Relaxed structures from a DFT study of Mn on Ti's site at the prismatic ⟨a⟩ edge dislocation in Ti (P63/mmc)

They can include metastable forms and reference structures, such as a clean host or a free molecule. Learned potentials proposed many of the starting structures, and made any amorphous part.

The defect in the dipole's cell (MnTi647), relaxed in PBEsol with the first 422 atoms held:
648
Lattice="39.0903 0 0 1.3669 30.2865 0 0 0 9.1859" pbc="T T T"
Ti 23.411 1.481 0.001
Ti 20.424 1.571 0.001
Ti 2.349 1.72 0.001
Ti 17.387 1.731 0.001
Ti 5.351 1.794 0.001
Ti 8.366 1.8 0.001
Ti 11.387 1.804 0.001
Ti 14.396 1.802 0.001
Ti 24.913 3.932 0.001
Ti 27.893 3.876 0.001
Ti 21.937 4.013 0.001
Ti 36.849 3.979 0.001
Ti 0.764 4.079 0.001
Ti 18.945 4.115 0.001
Ti 3.854 4.269 0.001
Ti 6.862 4.295 0.001
Ti 9.87 4.295 0.001
Ti 12.877 4.305 0.001
Ti 15.878 4.289 0.001
Ti 26.432 6.398 0.001
Ti 29.382 6.362 0.001
Ti 32.337 6.375 0.001
Ti 35.302 6.436 0.001
Ti 23.477 6.478 0.001
Ti 38.282 6.525 0.001
Ti 2.228 6.642 0.002
Ti 20.506 6.574 0.001
Ti 17.483 6.685 0.001
Ti 5.391 6.898 0.001
Ti 8.375 6.884 0.002
Ti 11.351 6.891 0.001
Ti 14.333 6.92 0.001
Ti 27.943 8.894 0.002
Ti 30.827 8.877 0.002
Ti 33.71 8.913 0.002
Ti 25.071 8.961 0.001
Ti 36.578 9 0.001
Ti 22.211 9.059 0.001
Ti 39.423 9.109 0.001
Ti 19.377 9.171 0.001
Ti 3.113 9.296 0.001
Ti 16.602 9.344 0.001
Ti 5.839 9.607 0.001
Ti 8.523 9.632 0
Ti 11.192 9.638 0.001
Ti 13.875 9.627 0
Ti 29.385 11.42 0.002
Ti 32.224 11.43 0.001
Ti 26.554 11.479 0.002
Ti 35.054 11.508 0.001
Ti 23.729 11.575 0.001
Ti 37.869 11.627 0.001
Ti 20.923 11.703 0.001
Ti 1.561 11.802 0.001
Ti 18.141 11.864 0.001
Ti 4.327 12.024 0.001
Ti 15.372 12.058 0
Ti 7.117 12.158 0
Ti 9.85 12.176 0
Ti 12.583 12.172 0
Ti 25.189 14.102 0.001
Ti 22.401 14.231 0.001
Ti 19.621 14.385 0.001
Ti 2.85 14.49 0
Ti 16.836 14.532 0
Ti 5.649 14.619 0
Ti 14.035 14.642 0
Ti 8.451 14.713 0
Ti 11.234 14.721 0
Ti 23.858 16.759 0.001
Ti 21.082 16.904 0.001
Ti 18.288 17.035 0.001
Ti 15.478 17.134 0
Ti 7.008 17.199 0
Ti 12.66 17.216 0
Ti 9.834 17.254 0
Ti 22.557 19.407 0.001
Ti 19.756 19.527 0.001
Ti 16.933 19.626 0.001
Ti 8.393 19.742 0
Ti 14.098 19.705 0
Ti 11.25 19.751 0
Ti 21.252 21.999 0.001
Ti 18.423 22.095 0.001
Ti 6.919 22.209 0
Ti 9.806 22.24 0
Ti 12.693 22.23 0
Ti 15.567 22.177 0
Ti 17.145 24.63 0.001
Ti 20.098 24.551 0.001
Ti 8.299 24.703 0.001
Ti 11.252 24.716 0.001
Ti 14.201 24.69 0
Ti 21.702 26.948 0.001
Ti 6.763 27.138 0.001
Ti 15.732 27.129 0.001
Ti 18.709 27.059 0.001
Ti 9.754 27.17 0.001
Ti 12.748 27.167 0.001
Ti 23.264 29.322 0.001
Ti 20.234 29.476 0.001
Ti 5.241 29.573 0.001
Ti 8.236 29.614 0.001
Ti 11.249 29.623 0.001
Ti 14.257 29.614 0.001
Ti 17.243 29.571 0.001
Ti 21.884 0.766 2.297
Ti 18.854 0.921 2.297
Ti 3.864 1.004 2.298
Ti 6.856 1.041 2.298
Ti 9.875 1.048 2.298
Ti 12.889 1.037 2.298
Ti 15.872 0.995 2.297
Ti 26.385 3.129 2.298
Ti 23.403 3.187 2.298
Ti 20.412 3.292 2.297
Ti 38.373 3.281 2.298
Ti 2.346 3.454 2.298
Ti 5.339 3.489 2.298
Ti 8.357 3.471 2.298
Ti 11.383 3.473 2.298
Ti 14.395 3.491 2.297
Ti 17.376 3.454 2.297
Ti 24.949 5.619 2.298
Ti 27.9 5.572 2.298
Ti 30.854 5.567 2.298
Ti 33.814 5.604 2.298
Ti 22 5.694 2.297
Ti 36.776 5.669 2.298
Ti 0.678 5.772 2.298
Ti 19.022 5.796 2.297
Ti 3.771 5.925 2.298
Ti 6.843 5.861 2.298
Ti 9.865 5.852 2.298
Ti 12.887 5.869 2.298
Ti 15.95 5.94 2.297
Ti 29.377 8.042 2.298
Ti 23.627 8.146 2.298
Ti 26.494 8.072 2.298
Ti 32.266 8.056 2.298
Ti 35.148 8.111 2.298
Ti 20.787 8.239 2.297
Ti 38.002 8.199 2.298
Ti 1.756 8.311 2.298
Ti 7.156 8.42 2.299
Ti 9.861 8.409 2.297
Ti 12.566 8.43 2.298
Ti 17.958 8.35 2.297
Ti 4.507 8.522 2.297
Ti 15.214 8.545 2.297
Ti 27.948 10.547 2.298
Ti 30.805 10.533 2.298
Ti 25.107 10.613 2.298
Ti 33.66 10.571 2.298
Ti 22.278 10.708 2.297
Ti 36.501 10.655 2.298
Ti 19.467 10.822 2.297
Ti 39.325 10.765 2.298
Ti 3.027 10.933 2.298
Ti 8.491 11.031 2.296
Ti 11.216 11.036 2.297
Ti 16.682 10.976 2.297
Ti 5.783 11.106 2.297
Ti 13.925 11.126 2.296
Ti 26.55 13.103 2.298
Ti 23.738 13.198 2.298
Ti 20.94 13.322 2.297
Ti 1.539 13.408 2.297
Ti 18.159 13.468 2.297
Ti 4.312 13.583 2.297
Ti 15.382 13.616 2.296
Ti 7.101 13.678 2.296
Ti 9.845 13.676 2.296
Ti 12.59 13.691 2.296
Ti 25.184 15.696 2.298
Ti 22.398 15.835 2.297
Ti 19.62 15.993 2.297
Ti 16.836 16.133 2.297
Ti 5.642 16.208 2.297
Ti 14.029 16.231 2.296
Ti 8.444 16.283 2.297
Ti 11.225 16.29 2.296
Ti 21.103 18.517 2.297
Ti 18.306 18.656 2.297
Ti 6.988 18.82 2.297
Ti 12.653 18.835 2.297
Ti 15.484 18.76 2.297
Ti 9.82 18.866 2.297
Ti 22.653 21.05 2.297
Ti 19.839 21.173 2.297
Ti 16.987 21.277 2.297
Ti 8.358 21.395 2.297
Ti 11.242 21.402 2.297
Ti 14.12 21.357 2.297
Ti 21.61 23.662 2.297
Ti 15.668 23.847 2.297
Ti 18.626 23.76 2.297
Ti 6.816 23.886 2.297
Ti 9.772 23.919 2.297
Ti 12.721 23.905 2.297
Ti 20.179 26.227 2.297
Ti 17.201 26.312 2.297
Ti 8.265 26.399 2.297
Ti 11.247 26.414 2.297
Ti 14.226 26.38 2.297
Ti 21.695 28.668 2.297
Ti 6.75 28.849 2.297
Ti 15.731 28.833 2.297
Ti 18.706 28.764 2.297
Ti 9.744 28.885 2.297
Ti 12.745 28.879 2.297
Ti 23.411 1.481 4.594
Ti 20.424 1.571 4.594
Ti 2.349 1.72 4.594
Ti 17.387 1.73 4.594
Ti 5.351 1.794 4.594
Ti 8.366 1.8 4.594
Ti 11.387 1.803 4.594
Ti 14.396 1.802 4.594
Ti 24.913 3.932 4.594
Ti 27.893 3.875 4.594
Ti 21.937 4.013 4.594
Ti 36.849 3.979 4.594
Ti 0.764 4.079 4.594
Ti 18.945 4.115 4.594
Ti 3.854 4.269 4.594
Ti 6.862 4.295 4.594
Ti 9.87 4.295 4.594
Ti 12.877 4.305 4.594
Ti 15.878 4.289 4.594
Ti 26.432 6.398 4.594
Ti 29.382 6.362 4.594
Ti 32.337 6.375 4.594
Ti 35.302 6.436 4.594
Ti 23.477 6.478 4.594
Ti 38.282 6.525 4.594
Ti 2.228 6.642 4.595
Ti 20.506 6.574 4.594
Ti 17.483 6.685 4.594
Ti 5.39 6.898 4.594
Ti 8.375 6.884 4.595
Ti 11.351 6.89 4.594
Ti 14.332 6.92 4.594
Ti 27.943 8.894 4.594
Ti 30.827 8.877 4.595
Ti 33.71 8.913 4.595
Ti 25.071 8.961 4.594
Ti 36.578 9 4.594
Ti 22.211 9.059 4.594
Ti 39.423 9.109 4.594
Ti 19.377 9.171 4.594
Ti 3.113 9.296 4.594
Ti 16.602 9.344 4.594
Ti 5.839 9.607 4.594
Ti 8.523 9.632 4.593
Ti 11.192 9.638 4.594
Ti 13.875 9.628 4.593
Ti 29.385 11.419 4.595
Ti 32.224 11.43 4.594
Ti 26.554 11.479 4.594
Ti 35.054 11.508 4.594
Ti 23.729 11.575 4.594
Ti 37.869 11.626 4.594
Ti 20.923 11.703 4.594
Ti 1.561 11.802 4.594
Ti 18.142 11.864 4.594
Ti 4.327 12.024 4.593
Ti 15.372 12.058 4.593
Ti 7.117 12.158 4.593
Ti 9.85 12.176 4.593
Ti 12.583 12.172 4.593
Ti 25.189 14.102 4.594
Ti 22.401 14.23 4.594
Ti 19.621 14.385 4.594
Ti 2.85 14.49 4.593
Ti 16.836 14.532 4.593
Ti 5.649 14.619 4.593
Ti 14.035 14.642 4.593
Ti 8.451 14.714 4.593
Ti 11.234 14.721 4.593
Ti 23.858 16.759 4.594
Ti 21.082 16.904 4.594
Ti 18.288 17.035 4.594
Ti 15.478 17.134 4.593
Ti 7.008 17.199 4.593
Ti 12.66 17.216 4.593
Ti 9.834 17.254 4.593
Ti 22.557 19.407 4.594
Ti 19.756 19.527 4.594
Ti 16.933 19.626 4.593
Ti 8.393 19.742 4.593
Ti 14.098 19.705 4.593
Ti 11.25 19.751 4.593
Ti 21.252 21.999 4.594
Ti 18.423 22.095 4.593
Ti 6.919 22.209 4.593
Ti 9.806 22.24 4.593
Ti 12.693 22.23 4.593
Ti 15.567 22.177 4.593
Ti 17.145 24.63 4.593
Ti 20.098 24.551 4.594
Ti 8.299 24.703 4.593
Ti 11.252 24.716 4.593
Ti 14.201 24.69 4.593
Ti 21.702 26.948 4.594
Ti 6.763 27.138 4.594
Ti 15.732 27.129 4.594
Ti 18.709 27.059 4.594
Ti 9.754 27.17 4.594
Ti 12.748 27.167 4.594
Ti 23.264 29.322 4.594
Ti 20.234 29.476 4.594
Ti 5.241 29.573 4.594
Ti 8.236 29.614 4.594
Ti 11.249 29.623 4.594
Ti 14.257 29.615 4.594
Ti 17.243 29.571 4.594
Ti 21.884 0.766 6.89
Ti 18.854 0.92 6.89
Ti 3.864 1.004 6.89
Ti 6.856 1.041 6.891
Ti 9.875 1.048 6.891
Ti 12.889 1.037 6.89
Ti 15.872 0.995 6.89
Ti 26.385 3.129 6.891
Ti 23.403 3.187 6.89
Ti 20.412 3.292 6.89
Ti 38.373 3.281 6.891
Ti 2.346 3.454 6.891
Ti 5.339 3.489 6.891
Ti 8.357 3.471 6.891
Ti 11.383 3.473 6.891
Ti 14.395 3.491 6.89
Ti 17.376 3.454 6.89
Ti 24.949 5.619 6.891
Ti 27.901 5.572 6.891
Ti 30.854 5.567 6.891
Ti 33.814 5.604 6.891
Ti 22 5.694 6.89
Ti 36.776 5.669 6.891
Ti 0.678 5.773 6.891
Ti 19.022 5.796 6.89
Ti 3.771 5.925 6.891
Ti 6.843 5.861 6.89
Ti 9.865 5.852 6.891
Ti 12.887 5.869 6.891
Ti 15.95 5.94 6.89
Ti 29.377 8.042 6.891
Ti 23.627 8.146 6.891
Ti 26.494 8.072 6.891
Ti 32.266 8.056 6.891
Ti 35.148 8.111 6.891
Ti 20.787 8.239 6.89
Ti 38.002 8.199 6.891
Ti 1.756 8.311 6.891
Ti 7.156 8.42 6.893
Ti 9.861 8.409 6.89
Ti 12.566 8.43 6.89
Ti 17.958 8.35 6.89
Ti 4.507 8.522 6.89
Ti 15.214 8.545 6.89
Ti 27.948 10.547 6.891
Ti 30.805 10.533 6.891
Ti 25.107 10.613 6.891
Ti 33.66 10.571 6.891
Ti 22.278 10.708 6.89
Ti 36.501 10.655 6.891
Ti 19.467 10.822 6.89
Ti 39.325 10.765 6.891
Ti 3.027 10.933 6.891
Ti 8.491 11.031 6.889
Ti 11.216 11.037 6.89
Ti 16.682 10.977 6.89
Ti 5.783 11.106 6.89
Ti 13.925 11.126 6.889
Ti 26.55 13.103 6.891
Ti 23.738 13.198 6.891
Ti 20.94 13.322 6.89
Ti 1.539 13.408 6.89
Ti 18.159 13.468 6.89
Ti 4.312 13.583 6.89
Ti 15.382 13.616 6.889
Ti 7.101 13.678 6.889
Ti 9.845 13.676 6.89
Ti 12.59 13.691 6.889
Ti 25.184 15.696 6.891
Ti 22.398 15.835 6.89
Ti 19.62 15.993 6.89
Ti 16.835 16.133 6.89
Ti 5.642 16.209 6.89
Ti 14.029 16.231 6.89
Ti 8.444 16.283 6.89
Ti 11.226 16.29 6.89
Ti 21.103 18.517 6.89
Ti 18.306 18.656 6.89
Ti 6.988 18.82 6.89
Ti 12.653 18.835 6.89
Ti 15.484 18.76 6.89
Ti 9.82 18.866 6.89
Ti 22.653 21.05 6.89
Ti 19.839 21.173 6.89
Ti 16.987 21.277 6.89
Ti 8.358 21.395 6.89
Ti 11.242 21.402 6.89
Ti 14.12 21.357 6.89
Ti 21.61 23.662 6.89
Ti 15.668 23.847 6.89
Ti 18.626 23.76 6.89
Ti 6.816 23.886 6.89
Ti 9.772 23.919 6.89
Ti 12.721 23.905 6.89
Ti 20.179 26.227 6.89
Ti 17.201 26.312 6.89
Ti 8.265 26.399 6.89
Ti 11.247 26.414 6.89
Ti 14.226 26.38 6.89
Ti 21.695 28.668 6.89
Ti 6.75 28.849 6.89
Ti 15.731 28.832 6.89
Ti 18.706 28.764 6.89
Ti 9.744 28.885 6.89
Ti 12.745 28.879 6.89
Ti 29.388 1.388 0.009
Ti 32.384 1.413 0.002
Ti 38.381 1.556 0.01
Ti 33.86 3.909 0.012
Ti 27.996 14.016 0.003
Ti 30.799 13.993 0.003
Ti 36.375 14.152 0.007
Ti 26.636 16.624 0.004
Ti 32.17 16.633 0.002
Ti 1.383 16.974 0.012
Ti 28.069 19.155 0.006
Ti 30.793 19.245 0.031
Ti 5.545 19.676 0.006
Ti 26.751 21.749 0.005
Ti 29.373 21.841 0.006
Ti 24.053 21.881 -0.001
Ti 1.169 22.032 0.039
Ti 23.099 24.45 0.002
Ti 26.265 24.351 0.003
Ti 5.348 24.651 0.009
Ti 33.807 26.813 0.005
Ti 39.831 26.946 0.037
Ti 26.252 29.247 0.008
Ti 29.259 29.208 0.016
Ti 36.198 19.306 0.07
Ti 32.041 21.905 0.113
Ti 30.802 26.751 0.059
Ti 35.283 29.269 0.064
Ti 35.532 24.447 0.284
Ti 30.892 0.634 2.298
Ti 24.878 0.686 2.297
Ti 27.864 0.653 2.298
Ti 33.904 0.74 2.298
Ti 36.892 0.764 2.298
Ti 0.873 0.923 2.298
Ti 29.382 3.11 2.298
Ti 32.348 3.129 2.298
Ti 35.381 3.18 2.298
Ti 29.377 13.046 2.298
Ti 32.206 13.046 2.297
Ti 35.029 13.129 2.297
Ti 37.841 13.253 2.298
Ti 27.993 15.601 2.298
Ti 30.791 15.568 2.298
Ti 33.573 15.607 2.297
Ti 36.368 15.754 2.297
Ti 39.143 15.913 2.297
Ti 2.843 16.082 2.297
Ti 29.423 18.094 2.297
Ti 32.184 18.124 2.297
Ti 26.641 18.162 2.298
Ti 34.842 18.214 2.297
Ti 23.874 18.337 2.297
Ti 37.67 18.411 2.297
Ti 1.345 18.613 2.297
Ti 4.151 18.72 2.297
Ti 28.081 20.619 2.298
Ti 33.439 20.582 2.298
Ti 30.744 20.693 2.297
Ti 25.385 20.834 2.297
Ti 38.795 21.046 2.297
Ti 35.966 21.084 2.297
Ti 2.616 21.212 2.297
Ti 5.477 21.337 2.297
Ti 33.77 23.322 2.298
Ti 27.821 23.358 2.298
Ti 24.679 23.544 2.298
Ti 30.767 23.469 2.299
Ti 37.19 23.454 2.297
Ti 3.85 23.802 2.297
Ti 40.011 23.755 2.297
Ti 32.352 25.826 2.297
Ti 26.232 25.993 2.298
Ti 29.215 25.961 2.298
Ti 23.175 26.123 2.297
Ti 38.241 26.09 2.297
Ti 2.314 26.249 2.297
Ti 35.323 26.244 2.298
Ti 5.277 26.351 2.297
Ti 24.72 28.515 2.297
Ti 27.735 28.459 2.297
Ti 30.798 28.475 2.298
Ti 33.676 28.496 2.298
Ti 36.892 28.544 2.298
Ti 39.841 28.71 2.297
Ti 3.753 28.782 2.297
Ti 35.533 24.447 4.311
Ti 36.198 19.306 4.525
Ti 32.04 21.904 4.485
Ti 30.802 26.751 4.536
Ti 35.283 29.27 4.532
Ti 26.396 1.41 4.6
Ti 29.388 1.388 4.586
Ti 32.384 1.413 4.593
Ti 35.379 1.472 4.605
Ti 38.381 1.556 4.585
Ti 30.872 3.869 4.604
Ti 33.86 3.909 4.584
Ti 27.996 14.016 4.593
Ti 30.8 13.993 4.593
Ti 33.582 14.04 4.598
Ti 36.374 14.152 4.588
Ti 39.159 14.313 4.596
Ti 26.636 16.624 4.592
Ti 29.419 16.579 4.598
Ti 32.171 16.632 4.592
Ti 34.903 16.677 4.597
Ti 37.677 16.813 4.599
Ti 1.383 16.974 4.582
Ti 4.188 17.099 4.596
Ti 28.069 19.156 4.589
Ti 30.793 19.242 4.562
Ti 25.33 19.257 4.599
Ti 38.992 19.431 4.608
Ti 2.71 19.58 4.605
Ti 5.545 19.676 4.588
Ti 26.751 21.749 4.587
Ti 29.373 21.841 4.587
Ti 24.053 21.881 4.596
Ti 37.448 21.868 4.646
Ti 1.17 22.032 4.555
Ti 4.034 22.134 4.595
Ti 23.099 24.45 4.593
Ti 26.264 24.351 4.593
Ti 29.371 24.403 4.615
Ti 38.52 24.438 4.637
Ti 2.401 24.566 4.614
Ti 5.348 24.651 4.585
Ti 24.751 26.782 4.6
Ti 27.766 26.774 4.606
Ti 33.807 26.812 4.591
Ti 39.831 26.946 4.557
Ti 3.768 27.072 4.603
Ti 26.252 29.247 4.587
Ti 29.259 29.208 4.579
Ti 32.264 29.224 4.65
Ti 38.279 29.327 4.623
Ti 2.225 29.465 4.605
Ti 33.517 19.375 4.722
Ti 36.776 26.824 4.681
Ti 34.745 22.079 4.809
Ti 32.655 24.363 4.87
Ti 27.893 0.641 6.891
Ti 24.87 0.679 6.891
Ti 30.887 0.683 6.891
Ti 33.889 0.658 6.891
Ti 36.924 0.783 6.891
Ti 0.85 0.928 6.891
Ti 29.368 3.098 6.891
Ti 32.395 3.125 6.891
Ti 35.357 3.187 6.891
Ti 29.377 13.046 6.891
Ti 32.206 13.046 6.891
Ti 35.031 13.131 6.891
Ti 37.836 13.253 6.89
Ti 27.987 15.594 6.891
Ti 30.797 15.562 6.891
Ti 33.572 15.621 6.89
Ti 36.365 15.726 6.89
Ti 39.154 15.924 6.89
Ti 2.836 16.083 6.89
Ti 29.419 18.092 6.89
Ti 32.126 18.123 6.89
Ti 26.644 18.153 6.891
Ti 34.918 18.201 6.89
Ti 23.873 18.34 6.89
Ti 37.638 18.412 6.89
Ti 1.351 18.57 6.89
Ti 4.166 18.732 6.89
Ti 28.072 20.602 6.891
Ti 30.716 20.565 6.888
Ti 36.027 20.772 6.89
Ti 25.392 20.852 6.89
Ti 33.23 21.117 6.892
Ti 38.881 21.091 6.89
Ti 2.589 21.25 6.89
Ti 5.474 21.323 6.89
Ti 27.83 23.343 6.891
Ti 30.819 23.304 6.891
Mn 33.933 23.394 6.891
Ti 36.761 23.484 6.891
Ti 24.681 23.555 6.891
Ti 39.971 23.651 6.89
Ti 3.884 23.812 6.89
Ti 35.005 25.659 6.891
Ti 26.258 25.976 6.891
Ti 29.275 25.972 6.891
Ti 23.17 26.122 6.89
Ti 32.202 26.113 6.891
Ti 38.373 26.111 6.89
Ti 2.253 26.263 6.89
Ti 5.274 26.334 6.89
Ti 30.696 28.446 6.891
Ti 24.733 28.517 6.89
Ti 27.72 28.487 6.891
Ti 33.869 28.463 6.891
Ti 36.722 28.546 6.891
Ti 39.82 28.638 6.891
Ti 3.772 28.789 6.89
Ti 32.655 24.363 8.911
Ti 34.746 22.079 8.973
Ti 33.517 19.373 9.06
Ti 37.449 21.867 9.134
Ti 38.52 24.439 9.143
Ti 36.778 26.824 9.1
Ti 32.264 29.224 9.132
Ti 26.396 1.41 9.181
Ti 35.38 1.472 9.176
Ti 30.872 3.869 9.178
Ti 33.581 14.04 9.183
Ti 39.158 14.313 9.185
Ti 29.419 16.579 9.183
Ti 34.903 16.677 9.183
Ti 37.677 16.814 9.181
Ti 4.188 17.099 9.184
Ti 25.33 19.257 9.182
Ti 38.992 19.431 9.171
Ti 2.71 19.58 9.175
Ti 4.034 22.135 9.184
Ti 29.373 24.403 9.166
Ti 2.402 24.566 9.166
Ti 24.751 26.782 9.181
Ti 27.766 26.773 9.175
Ti 3.768 27.073 9.178
Ti 38.279 29.328 9.158
Ti 2.225 29.465 9.176
